Relaxed structures: P42/mnm IrO2(110) on Pnma Co2Si(100)

5 cells of IrO2(110) on 4 of Co2Si(100), with [1-11] along [010]; the film is strained by +3.6% and −1.2% in the plane and +0.1% along its normal. The learned potential PET-MAD placed the film on the substrate, for up to three pairs of terminations. DFT then relaxed up to 6 Å on each side of the interface, with the rest of the substrate held and the rest of the film rigid, and the same atoms of each slab alone.

The interface (80 Co, 40 Ir, 80 O and 40 Si atoms), relaxed in r2SCAN+rVV10:
240
Lattice="7.3186 0 0 0 13.9648 0 0 0 38.4" pbc="T T F"
Co 0.914 0.477 7.335
Co 4.573 0.477 7.335
Co 0.914 7.46 7.335
Co 4.573 7.46 7.335
Si 0.916 2.716 7.462
Si 4.575 2.716 7.462
Si 0.916 9.698 7.462
Si 4.575 9.698 7.462
Si 2.743 6.288 7.923
Si 6.402 6.288 7.923
Si 2.743 13.27 7.923
Si 6.402 13.27 7.923
Co 2.746 3.939 8.071
Co 6.405 3.939 8.071
Co 2.746 10.921 8.071
Co 6.405 10.921 8.071
Co 2.744 1.61 8.572
Co 6.403 1.61 8.572
Co 2.744 8.593 8.572
Co 6.403 8.593 8.572
Co 0.914 5.402 8.918
Co 4.573 5.402 8.918
Co 0.914 12.384 8.918
Co 4.573 12.384 8.918
Si 0.915 0.704 9.678
Si 4.574 0.704 9.678
Co 0.914 3.042 9.685
Co 4.574 3.042 9.685
Si 0.915 7.686 9.678
Si 4.574 7.686 9.678
Co 0.914 10.024 9.685
Co 4.574 10.024 9.685
Si 2.745 4.23 10.284
Si 6.404 4.23 10.284
Co 2.743 6.541 10.322
Co 6.402 6.541 10.322
Si 2.745 11.212 10.284
Si 6.404 11.212 10.284
Co 2.743 13.523 10.322
Co 6.402 13.523 10.322
Co 2.745 1.945 10.994
Co 6.404 1.945 10.994
Co 2.745 8.927 10.994
Co 6.404 8.927 10.994
Co 0.915 5.035 11.354
Co 4.574 5.035 11.354
Co 0.915 12.017 11.354
Co 4.574 12.017 11.354
Co 0.914 0.446 11.973
Co 4.573 0.446 11.973
Co 0.914 7.429 11.973
Co 4.573 7.429 11.973
Si 0.916 2.755 12.123
Si 4.575 2.755 12.123
Si 0.916 9.737 12.123
Si 4.575 9.737 12.123
Si 2.744 6.244 12.604
Si 6.404 6.244 12.604
Si 2.744 13.226 12.604
Si 6.404 13.226 12.604
Co 2.744 3.944 12.732
Co 6.404 3.944 12.732
Co 2.744 10.926 12.732
Co 6.404 10.926 12.732
Co 2.747 1.523 13.361
Co 6.41 1.532 13.36
Co 2.72 8.496 13.39
Co 6.423 8.498 13.399
Co 0.932 12.415 13.747
Co 4.567 12.415 13.73
Co 0.906 5.485 13.763
Co 4.573 5.459 13.765
Co 0.907 3.051 14.382
Co 4.565 3.052 14.39
Co 0.916 10.018 14.36
Co 4.587 10.007 14.42
Si 4.569 0.733 14.461
Si 0.937 0.751 14.486
Si 4.564 7.722 14.466
Si 0.915 7.726 14.623
Si 2.724 4.238 15.015
Si 6.382 4.254 15.002
Si 2.745 11.172 15.028
Si 6.428 11.19 15.025
Co 6.416 13.51 14.992
Co 2.755 13.492 15.088
Co 2.761 6.55 15.159
Co 6.372 6.561 15.167
Co 6.365 1.929 15.746
Co 2.779 1.938 15.763
Co 2.675 8.977 15.839
Co 6.494 8.977 15.87
Co 0.882 5.073 16.137
Co 0.938 11.994 16.146
Co 4.58 12.023 16.098
Co 4.502 5.081 16.2
Co 1.002 0.448 16.704
Co 4.638 0.46 16.712
Co 4.527 7.497 16.689
Si 0.874 2.666 16.818
Co 0.944 7.429 16.903
Si 4.594 9.793 16.86
Si 4.587 2.712 17.046
Si 6.49 13.253 17.178
Co 6.45 3.886 17.319
Co 2.638 3.844 17.382
Si 6.258 6.259 17.445
Si 0.956 9.676 17.43
Si 2.844 13.275 17.376
Si 2.769 6.17 17.524
Co 2.786 10.961 17.497
Co 6.434 10.953 17.54
Co 6.389 1.581 18.234
Co 2.836 8.495 18.25
Co 2.999 1.517 18.258
Co 6.365 8.421 18.296
Co 4.717 12.589 18.402
Co 4.629 4.54 18.504
Co 0.681 5.425 18.467
Co 1.135 12.477 18.487
O 1.932 2.935 19.096
O 0.126 0.134 19.189
O 3.348 5.762 19.2
O 4.62 8.556 19.213
O 5.852 11.35 19.276
O 2.175 7.983 20.026
O 7.092 9.071 20.041
O 2.81 0.754 20.094
O 6.522 2.366 20.063
Ir 4.665 1.568 20.205
O 4.363 3.571 20.191
Ir 1.71 9.931 20.177
O 4.943 13.533 20.178
Ir 6.212 4.364 20.333
O 0.73 5.175 20.304
Ir 0.246 7.148 20.272
O 1.246 11.906 20.277
Ir 3.098 12.725 20.308
Ir 1.001 1.55 20.372
Ir 2.532 4.325 20.456
Ir 4.001 7.126 20.495
Ir 5.254 9.954 20.503
O 3.473 10.774 20.548
Ir 6.731 12.734 20.498
O 5.796 6.301 20.636
O 0.238 0.192 21.621
O 1.755 2.928 21.605
O 3.199 5.745 21.662
O 4.639 8.534 21.693
O 6.055 11.326 21.685
O 4.652 1.565 22.275
O 6.18 4.308 22.326
O 0.323 7.154 22.295
O 1.614 9.959 22.27
O 3.134 12.774 22.305
Ir 3.913 0.173 23.526
O 2.103 1.009 23.543
O 7.195 2.118 23.542
Ir 5.384 2.951 23.531
O 3.573 3.794 23.548
O 1.341 4.912 23.538
Ir 6.848 5.755 23.53
Ir 0.99 8.55 23.528
Ir 2.441 11.335 23.519
O 0.631 12.18 23.544
O 5.723 13.296 23.544
Ir 0.257 0.172 23.558
Ir 1.722 2.956 23.552
Ir 3.184 5.75 23.573
O 5.032 6.584 23.577
O 2.8 7.711 23.556
Ir 4.644 8.541 23.589
O 6.488 9.376 23.565
O 4.255 10.499 23.568
Ir 6.104 11.335 23.583
O 4.649 1.562 24.756
O 6.113 4.355 24.756
O 0.258 7.148 24.756
O 1.722 9.941 24.756
O 3.185 12.734 24.756
O 0.254 0.17 25.498
O 1.718 2.963 25.498
O 3.181 5.756 25.498
O 4.645 8.549 25.498
O 6.109 11.341 25.498
O 2.795 0.73 26.722
Ir 0.987 1.564 26.718
Ir 4.648 1.566 26.722
O 6.498 2.4 26.73
O 4.259 3.522 26.722
Ir 2.451 4.357 26.718
Ir 6.111 4.359 26.722
O 0.644 5.193 26.73
O 5.722 6.315 26.722
Ir 0.256 7.152 26.722
Ir 3.915 7.15 26.718
O 2.107 7.986 26.73
O 7.186 9.108 26.722
Ir 1.72 9.945 26.722
Ir 5.378 9.943 26.718
O 3.571 10.779 26.73
O 1.331 11.901 26.722
Ir 3.184 12.738 26.722
Ir 6.842 12.736 26.718
O 5.035 13.572 26.73
O 0.257 0.168 27.918
O 1.721 2.961 27.918
O 3.185 5.753 27.918
O 4.648 8.546 27.918
O 6.112 11.339 27.918
O 4.64 1.573 28.669
O 6.103 4.366 28.669
O 0.249 7.159 28.669
O 1.712 9.951 28.669
O 3.176 12.744 28.669
Ir 0.242 0.18 29.829
Ir 1.706 2.973 29.829
Ir 3.17 5.766 29.829
Ir 4.633 8.559 29.829
Ir 6.097 11.352 29.829
Ir 3.903 0.179 29.923
Ir 5.367 2.972 29.923
Ir 6.83 5.765 29.923
Ir 0.975 8.558 29.923
Ir 2.439 11.351 29.923
O 2.082 1.019 29.962
O 7.185 2.133 29.969
O 3.546 3.812 29.962
O 1.33 4.926 29.969
O 5.009 6.605 29.962
O 2.793 7.719 29.969
O 6.473 9.398 29.962
O 4.257 10.512 29.969
O 0.618 12.191 29.962
O 5.721 13.305 29.969
O 4.622 1.581 31.069
O 6.086 4.374 31.069
O 0.231 7.167 31.069
O 1.695 9.96 31.069
O 3.159 12.753 31.069

The strained slab of P42/mnm IrO2(110) alone (40 Ir and 80 O atoms), relaxed in r2SCAN+rVV10:
120
Lattice="7.3186 0 0 0 13.9648 0 0 0 25.6" pbc="T T F"
O 0.254 0.17 6.876
O 1.718 2.962 6.876
O 3.182 5.755 6.876
O 4.645 8.548 6.876
O 6.109 11.341 6.876
O 2.803 0.724 8.014
Ir 0.987 1.565 8.039
O 6.49 2.407 8.014
O 4.267 3.517 8.014
Ir 2.451 4.358 8.039
O 0.636 5.2 8.014
O 5.73 6.31 8.014
Ir 3.915 7.151 8.039
O 2.099 7.992 8.014
O 7.194 9.103 8.013
Ir 5.378 9.944 8.039
O 3.563 10.786 8.014
O 1.339 11.895 8.014
Ir 6.842 12.737 8.039
O 5.027 13.578 8.014
Ir 4.647 1.565 8.117
Ir 6.111 4.358 8.117
Ir 0.256 7.151 8.117
Ir 1.719 9.944 8.117
Ir 3.183 12.737 8.117
O 0.257 0.168 9.27
O 1.72 2.961 9.27
O 3.184 5.754 9.27
O 4.648 8.547 9.27
O 6.112 11.34 9.27
O 4.646 1.565 10.02
O 6.109 4.358 10.02
O 0.254 7.151 10.02
O 1.718 9.944 10.02
O 3.182 12.737 10.02
Ir 0.258 0.168 11.212
Ir 3.917 0.167 11.222
O 2.102 1.005 11.211
O 7.196 2.123 11.21
Ir 1.721 2.961 11.212
Ir 5.38 2.96 11.222
O 3.565 3.798 11.212
O 1.341 4.916 11.21
Ir 3.185 5.754 11.212
Ir 6.844 5.753 11.222
O 5.029 6.591 11.212
O 2.804 7.709 11.21
Ir 0.989 8.546 11.222
Ir 4.649 8.547 11.212
O 6.492 9.384 11.212
O 4.268 10.502 11.21
Ir 2.453 11.339 11.222
Ir 6.112 11.34 11.212
O 0.638 12.177 11.212
O 5.732 13.295 11.21
O 4.651 1.562 12.428
O 6.115 4.355 12.428
O 0.26 7.148 12.428
O 1.724 9.941 12.428
O 3.187 12.734 12.428
O 0.256 0.169 13.171
O 1.72 2.962 13.171
O 3.183 5.755 13.171
O 4.647 8.548 13.171
O 6.111 11.341 13.171
O 2.797 0.729 14.394
Ir 0.989 1.564 14.391
Ir 4.65 1.566 14.395
O 6.5 2.4 14.403
O 4.261 3.522 14.394
Ir 2.453 4.357 14.391
Ir 6.113 4.359 14.395
O 0.646 5.193 14.403
O 5.724 6.315 14.394
Ir 3.917 7.15 14.391
Ir 0.258 7.152 14.395
O 2.109 7.986 14.403
O 7.188 9.108 14.394
Ir 1.722 9.945 14.395
Ir 5.38 9.943 14.391
O 3.573 10.779 14.403
O 1.333 11.901 14.394
Ir 3.186 12.738 14.395
Ir 6.844 12.736 14.391
O 5.037 13.572 14.403
O 0.259 0.167 15.591
O 1.723 2.96 15.591
O 3.187 5.753 15.591
O 4.65 8.546 15.591
O 6.114 11.339 15.591
O 4.642 1.572 16.341
O 6.105 4.365 16.341
O 0.251 7.158 16.341
O 1.714 9.951 16.341
O 3.178 12.744 16.341
Ir 0.244 0.18 17.502
Ir 1.708 2.973 17.502
Ir 3.171 5.766 17.502
Ir 4.635 8.559 17.502
Ir 6.099 11.352 17.502
Ir 3.905 0.179 17.595
O 2.084 1.019 17.635
O 7.187 2.133 17.642
Ir 5.369 2.972 17.595
O 3.548 3.811 17.635
O 1.332 4.926 17.642
Ir 6.832 5.765 17.595
O 5.011 6.604 17.635
O 2.796 7.719 17.642
Ir 0.978 8.558 17.595
O 6.475 9.397 17.635
O 4.259 10.511 17.642
Ir 2.441 11.351 17.595
O 0.62 12.19 17.635
O 5.723 13.305 17.642
O 4.624 1.581 18.742
O 6.088 4.374 18.742
O 0.233 7.167 18.742
O 1.697 9.96 18.742
O 3.161 12.753 18.742

The interface (80 Co, 40 Ir, 80 O and 40 Si atoms), relaxed in r2SCAN+rVV10:
240
Lattice="7.3186 0 0 0 13.9648 0 0 0 38.4" pbc="T T F"
Co 0.917 5.004 7.195
Co 4.577 5.004 7.195
Co 0.917 11.986 7.195
Co 4.577 11.986 7.195
Co 0.916 0.459 7.767
Co 4.575 0.459 7.767
Si 0.915 2.738 7.773
Si 4.575 2.738 7.773
Co 0.916 7.441 7.767
Co 4.575 7.441 7.767
Si 0.915 9.72 7.773
Si 4.575 9.72 7.773
Si 2.746 6.22 8.108
Si 6.405 6.22 8.108
Si 2.746 13.203 8.108
Si 6.405 13.203 8.108
Co 2.745 3.953 8.46
Co 6.404 3.953 8.46
Co 2.745 10.935 8.46
Co 6.404 10.935 8.46
Co 2.745 1.607 8.942
Co 6.405 1.607 8.942
Co 2.745 8.589 8.942
Co 6.405 8.589 8.942
Co 0.915 5.461 9.406
Co 4.575 5.461 9.406
Co 0.915 12.443 9.406
Co 4.575 12.443 9.406
Si 0.916 0.756 10.118
Si 4.575 0.756 10.118
Co 0.914 3.062 10.06
Co 4.574 3.062 10.06
Si 0.916 7.739 10.118
Si 4.575 7.739 10.118
Co 0.914 10.045 10.06
Co 4.574 10.045 10.06
Si 2.745 4.227 10.697
Si 6.404 4.227 10.697
Co 2.744 6.537 10.727
Co 6.404 6.537 10.727
Si 2.745 11.209 10.697
Si 6.404 11.209 10.697
Co 2.744 13.52 10.727
Co 6.404 13.52 10.727
Co 2.744 1.944 11.385
Co 6.403 1.944 11.385
Co 2.744 8.927 11.385
Co 6.403 8.927 11.385
Co 0.915 5.034 11.78
Co 4.574 5.034 11.78
Co 0.915 12.017 11.78
Co 4.574 12.017 11.78
Co 0.915 0.453 12.392
Co 4.574 0.453 12.392
Co 0.915 7.435 12.392
Co 4.574 7.435 12.392
Si 0.915 2.753 12.52
Si 4.574 2.753 12.52
Si 0.915 9.735 12.52
Si 4.574 9.735 12.52
Si 2.744 6.244 13.012
Si 6.404 6.244 13.012
Si 2.744 13.226 13.012
Si 6.404 13.226 13.012
Co 2.749 3.947 13.137
Co 6.397 3.945 13.15
Co 2.748 10.928 13.163
Co 6.4 10.927 13.153
Co 2.736 1.532 13.773
Co 6.404 1.53 13.761
Co 2.753 8.508 13.78
Co 6.406 8.516 13.774
Co 0.925 5.442 14.179
Co 4.577 5.454 14.174
Co 0.906 12.432 14.18
Co 4.576 12.433 14.168
Co 0.908 3.047 14.761
Co 4.561 3.04 14.794
Co 0.918 10.038 14.786
Co 4.58 10.027 14.806
Si 4.574 0.736 14.859
Si 0.897 0.751 14.896
Si 0.93 7.733 14.87
Si 4.584 7.728 14.912
Si 2.738 4.227 15.404
Si 6.42 4.233 15.42
Si 6.407 11.203 15.434
Co 2.756 6.53 15.525
Co 6.431 6.532 15.485
Si 2.742 11.221 15.454
Co 2.727 13.526 15.478
Co 6.399 13.511 15.547
Co 2.661 2.012 16.197
Co 6.434 1.973 16.168
Co 6.448 8.942 16.193
Co 2.725 8.989 16.206
Co 0.99 4.986 16.648
Co 4.531 5.045 16.576
Co 0.889 12.017 16.631
Co 4.587 12.077 16.559
Co 4.559 0.454 17.046
Co 0.886 0.484 17.122
Co 4.617 7.352 17.115
Co 0.999 7.469 17.06
Si 4.507 2.798 17.159
Si 4.582 9.659 17.276
Si 0.878 9.772 17.497
Si 0.932 2.709 17.715
Si 6.509 6.19 17.698
Si 2.686 13.197 17.713
Co 6.344 3.871 17.814
Si 2.777 6.1 17.841
Co 2.885 10.901 17.845
Si 6.466 13.148 17.883
Co 6.276 10.905 17.976
Co 2.821 3.889 18.334
Co 2.71 1.361 18.515
Co 6.285 1.362 18.526
Co 2.892 8.283 18.523
Co 6.071 8.59 18.599
O 7.078 6.878 19.217
O 1.589 9.677 19.172
O 2.996 12.438 19.231
O 4.486 1.333 19.387
O 5.848 4.145 19.487
O 1.928 0.776 20.224
O 3.323 3.589 20.237
O 6.927 1.882 20.339
Ir 1.477 2.769 20.329
O 2.569 7.543 20.298
Ir 2.9 5.531 20.352
O 6.259 9.138 20.393
Ir 5.899 11.118 20.406
Ir 0.013 13.879 20.388
O 1.044 4.714 20.541
O 4.748 6.363 20.494
Ir 0.744 8.309 20.546
Ir 4.419 8.332 20.483
O 4.059 10.296 20.511
O 0.421 11.919 20.48
Ir 5.114 2.757 20.64
Ir 6.535 5.536 20.635
Ir 2.22 11.095 20.565
O 5.526 13.033 20.612
Ir 3.76 13.853 20.597
O 1.516 9.672 21.746
O 4.384 1.319 21.801
O 5.869 4.139 21.839
O 7.291 6.968 21.77
O 2.921 12.494 21.765
O 1.436 2.732 22.423
O 2.921 5.555 22.44
O 0.107 13.863 22.442
O 4.401 8.317 22.487
O 5.871 11.097 22.483
O 2.557 0.492 23.692
Ir 0.748 1.331 23.668
Ir 4.397 1.325 23.717
O 6.247 2.163 23.698
O 4.011 3.289 23.684
Ir 2.195 4.13 23.66
Ir 5.864 4.128 23.732
O 0.391 4.972 23.706
O 5.479 6.084 23.709
Ir 0.011 6.928 23.707
Ir 3.665 6.915 23.685
O 1.857 7.753 23.692
O 6.948 8.879 23.699
Ir 1.476 9.703 23.701
Ir 5.136 9.715 23.692
O 3.322 10.544 23.7
O 1.093 11.655 23.694
Ir 2.934 12.497 23.703
Ir 6.61 12.498 23.675
O 4.788 13.335 23.7
O 1.476 2.728 24.899
O 2.94 5.521 24.899
O 4.404 8.314 24.899
O 5.867 11.107 24.899
O 0.012 13.9 24.899
O 4.399 1.335 25.642
O 5.863 4.128 25.642
O 0.008 6.921 25.642
O 1.472 9.714 25.642
O 2.936 12.507 25.642
O 1.862 0.773 26.874
O 6.94 1.895 26.865
Ir 1.474 2.732 26.866
Ir 5.133 2.73 26.862
O 3.325 3.566 26.874
O 1.086 4.688 26.865
Ir 2.938 5.525 26.866
Ir 6.596 5.523 26.862
O 4.789 6.359 26.874
O 2.549 7.481 26.865
Ir 0.742 8.316 26.862
Ir 4.402 8.318 26.866
O 6.253 9.152 26.874
O 4.013 10.274 26.865
Ir 2.205 11.109 26.862
Ir 5.866 11.111 26.866
O 0.398 11.945 26.874
O 5.477 13.067 26.865
Ir 0.011 13.904 26.866
Ir 3.669 13.902 26.862
O 4.403 1.333 28.061
O 5.867 4.126 28.061
O 0.012 6.919 28.061
O 1.475 9.712 28.061
O 2.939 12.505 28.061
O 1.467 2.738 28.812
O 2.93 5.531 28.812
O 4.394 8.324 28.812
O 5.858 11.117 28.812
O 0.003 13.91 28.812
Ir 4.388 1.346 29.973
Ir 5.851 4.139 29.973
Ir 7.315 6.931 29.973
Ir 1.46 9.724 29.973
Ir 2.924 12.517 29.973
O 2.548 0.506 30.113
Ir 0.73 1.345 30.066
O 6.228 2.184 30.106
O 4.012 3.299 30.113
Ir 2.194 4.138 30.066
O 0.373 4.977 30.106
O 5.475 6.092 30.113
Ir 3.657 6.931 30.066
O 1.836 7.77 30.106
O 6.939 8.884 30.113
Ir 5.121 9.724 30.066
O 3.3 10.563 30.106
O 1.084 11.677 30.113
Ir 6.585 12.517 30.066
O 4.764 13.356 30.106
O 1.449 2.747 31.213
O 2.913 5.54 31.213
O 4.377 8.333 31.213
O 5.84 11.126 31.213
O 7.304 13.919 31.213

The interface (80 Co, 40 Ir, 80 O and 40 Si atoms), relaxed in r2SCAN+rVV10:
240
Lattice="7.3186 0 0 0 13.9648 0 0 0 38.4" pbc="T T F"
Co 2.751 1.783 7.151
Co 6.41 1.783 7.151
Co 2.751 8.765 7.151
Co 6.41 8.765 7.151
Co 0.921 5.115 7.473
Co 4.58 5.115 7.473
Co 0.921 12.098 7.473
Co 4.58 12.098 7.473
Si 0.919 2.857 8.005
Si 4.578 2.857 8.005
Si 0.919 9.839 8.005
Si 4.578 9.839 8.005
Co 0.916 0.519 8.224
Co 4.576 0.519 8.224
Co 0.916 7.501 8.224
Co 4.576 7.501 8.224
Si 2.747 6.232 8.345
Si 6.406 6.232 8.345
Si 2.747 13.214 8.345
Si 6.406 13.214 8.345
Co 2.748 3.977 8.763
Co 6.407 3.977 8.763
Co 2.748 10.959 8.763
Co 6.407 10.959 8.763
Co 2.746 1.551 9.431
Co 6.405 1.551 9.431
Co 2.746 8.533 9.431
Co 6.405 8.533 9.431
Co 0.912 5.492 9.755
Co 4.571 5.492 9.755
Co 0.912 12.474 9.755
Co 4.571 12.474 9.755
Co 0.914 3.064 10.368
Co 4.573 3.064 10.368
Co 0.914 10.046 10.368
Co 4.573 10.046 10.368
Si 0.916 0.76 10.569
Si 4.575 0.76 10.569
Si 0.916 7.742 10.569
Si 4.575 7.742 10.569
Si 2.745 4.223 11.028
Si 6.404 4.223 11.028
Si 2.745 11.206 11.028
Si 6.404 11.206 11.028
Co 2.743 6.527 11.133
Co 6.402 6.527 11.133
Co 2.743 13.51 11.133
Co 6.402 13.51 11.133
Co 2.744 1.975 11.791
Co 6.403 1.975 11.791
Co 2.744 8.957 11.791
Co 6.403 8.957 11.791
Co 0.913 5.023 12.148
Co 4.572 5.023 12.148
Co 0.913 12.005 12.148
Co 4.572 12.005 12.148
Co 0.915 0.453 12.789
Co 4.574 0.453 12.789
Co 0.915 7.435 12.789
Co 4.574 7.435 12.789
Si 0.915 2.753 12.916
Si 4.574 2.753 12.916
Si 0.915 9.735 12.916
Si 4.574 9.735 12.916
Si 2.749 6.244 13.391
Si 6.407 6.253 13.403
Si 2.732 13.233 13.396
Si 6.403 13.226 13.395
Co 6.405 3.948 13.538
Co 2.751 3.95 13.546
Co 2.744 10.928 13.524
Co 6.401 10.931 13.551
Co 2.711 1.527 14.182
Co 6.426 1.535 14.179
Co 2.714 8.521 14.172
Co 6.444 8.508 14.187
Co 0.913 5.478 14.536
Co 4.543 12.423 14.53
Co 4.596 5.432 14.559
Co 0.912 12.439 14.561
Si 4.594 7.703 15.145
Si 4.561 0.729 15.183
Co 4.586 3.033 15.203
Co 0.934 3.072 15.158
Co 0.895 10.044 15.189
Co 4.578 10.013 15.195
Si 0.899 0.801 15.467
Si 0.908 7.768 15.462
Si 2.776 4.222 15.842
Si 6.426 4.218 15.822
Co 2.735 6.556 15.829
Si 2.699 11.197 15.791
Co 6.401 13.511 15.821
Si 6.396 11.188 15.864
Co 2.698 13.527 15.906
Co 6.426 6.513 15.957
Co 2.782 1.98 16.627
Co 6.383 2.007 16.618
Co 6.422 8.948 16.645
Co 2.757 8.98 16.586
Co 0.95 5.11 16.923
Co 4.484 11.905 16.93
Co 4.638 4.952 17.032
Co 0.904 12.075 17.014
Co 4.58 0.413 17.325
Co 4.586 7.431 17.278
Si 0.955 2.862 17.465
Si 0.992 9.735 17.654
Co 0.838 7.407 17.809
Si 4.59 9.667 17.769
Co 0.735 0.484 17.895
Si 4.621 2.614 17.949
Si 6.255 12.972 17.947
Si 2.87 6.115 17.955
Si 2.741 13.241 18.118
Si 6.29 6.244 18.255
Co 2.85 3.885 18.45
Co 6.525 3.977 18.47
Co 6.603 10.765 18.493
Co 2.688 10.939 18.515
O 7.135 1.061 19.444
O 1.052 3.88 19.396
O 2.305 6.825 19.368
O 3.929 9.597 19.383
O 5.678 12.339 19.439
O 3.589 4.528 20.186
O 5.948 3.379 20.293
O 6.526 10.052 20.333
Ir 4.045 2.548 20.373
Ir 5.53 5.356 20.435
O 2.913 11.705 20.362
Ir 2.573 13.723 20.436
Ir 6.941 8.073 20.532
Ir 1.057 10.881 20.48
O 4.464 0.585 20.555
O 2.235 1.697 20.551
O 5.065 7.312 20.593
Ir 3.239 8.143 20.635
O 1.439 8.935 20.564
O 0.742 12.859 20.596
Ir 0.449 2.481 20.672
Ir 1.749 5.347 20.676
Ir 4.745 10.928 20.668
Ir 6.296 13.728 20.706
O 7.302 6.155 20.902
O 2.557 6.727 21.837
O 3.989 9.534 21.833
O 6.975 1.155 21.885
O 1.115 3.915 21.865
O 5.498 12.32 21.865
O 4.056 2.533 22.503
O 5.368 5.356 22.515
O 6.853 8.182 22.525
O 1.066 10.928 22.512
O 2.575 13.701 22.532
Ir 3.299 1.142 23.733
Ir 4.738 3.935 23.737
Ir 6.188 6.729 23.732
Ir 0.349 9.528 23.741
Ir 1.823 12.32 23.741
O 5.102 0.311 23.768
Ir 6.947 1.152 23.789
O 1.48 1.983 23.768
O 6.558 3.11 23.76
Ir 1.088 3.941 23.778
O 2.928 4.773 23.762
O 0.692 5.897 23.765
Ir 2.544 6.732 23.769
O 4.384 7.572 23.77
O 2.16 8.689 23.75
Ir 4.009 9.527 23.771
O 5.854 10.366 23.765
O 3.632 11.483 23.755
Ir 5.479 12.319 23.78
O 0.009 13.158 23.773
O 4.014 2.541 24.963
O 5.477 5.333 24.963
O 6.941 8.126 24.963
O 1.086 10.919 24.963
O 2.55 13.712 24.963
O 6.937 1.148 25.705
O 1.082 3.941 25.705
O 2.546 6.734 25.705
O 4.01 9.527 25.705
O 5.473 12.32 25.705
O 4.399 0.585 26.937
O 2.159 1.708 26.929
Ir 0.352 2.542 26.925
Ir 4.012 2.544 26.929
O 5.863 3.378 26.937
O 3.623 4.501 26.929
Ir 1.815 5.335 26.925
Ir 5.476 5.337 26.929
O 0.008 6.171 26.937
O 5.087 7.293 26.929
Ir 3.279 8.128 26.925
Ir 6.94 8.13 26.929
O 1.472 8.964 26.937
O 6.551 10.086 26.929
Ir 1.085 10.923 26.929
Ir 4.743 10.921 26.925
O 2.936 11.757 26.937
O 0.696 12.879 26.929
Ir 2.549 13.716 26.929
Ir 6.207 13.714 26.925
O 6.94 1.146 28.125
O 1.086 3.939 28.125
O 2.549 6.732 28.125
O 4.013 9.524 28.125
O 5.477 12.317 28.125
O 4.004 2.551 28.876
O 5.468 5.344 28.876
O 6.932 8.137 28.876
O 1.077 10.93 28.876
O 2.541 13.723 28.876
Ir 6.925 1.158 30.037
Ir 1.07 3.951 30.037
Ir 2.534 6.744 30.037
Ir 3.998 9.537 30.037
Ir 5.462 12.33 30.037
Ir 3.268 1.157 30.13
Ir 4.731 3.95 30.13
Ir 6.195 6.743 30.13
Ir 0.34 9.536 30.13
Ir 1.804 12.329 30.13
O 5.085 0.318 30.176
O 1.447 1.997 30.169
O 6.549 3.111 30.176
O 2.91 4.79 30.169
O 0.694 5.904 30.176
O 4.374 7.583 30.169
O 2.158 8.697 30.176
O 5.838 10.376 30.169
O 3.622 11.49 30.176
O 7.301 13.169 30.169
O 3.987 2.559 31.276
O 5.451 5.352 31.276
O 6.914 8.145 31.276
O 1.059 10.938 31.276
O 2.523 13.731 31.276
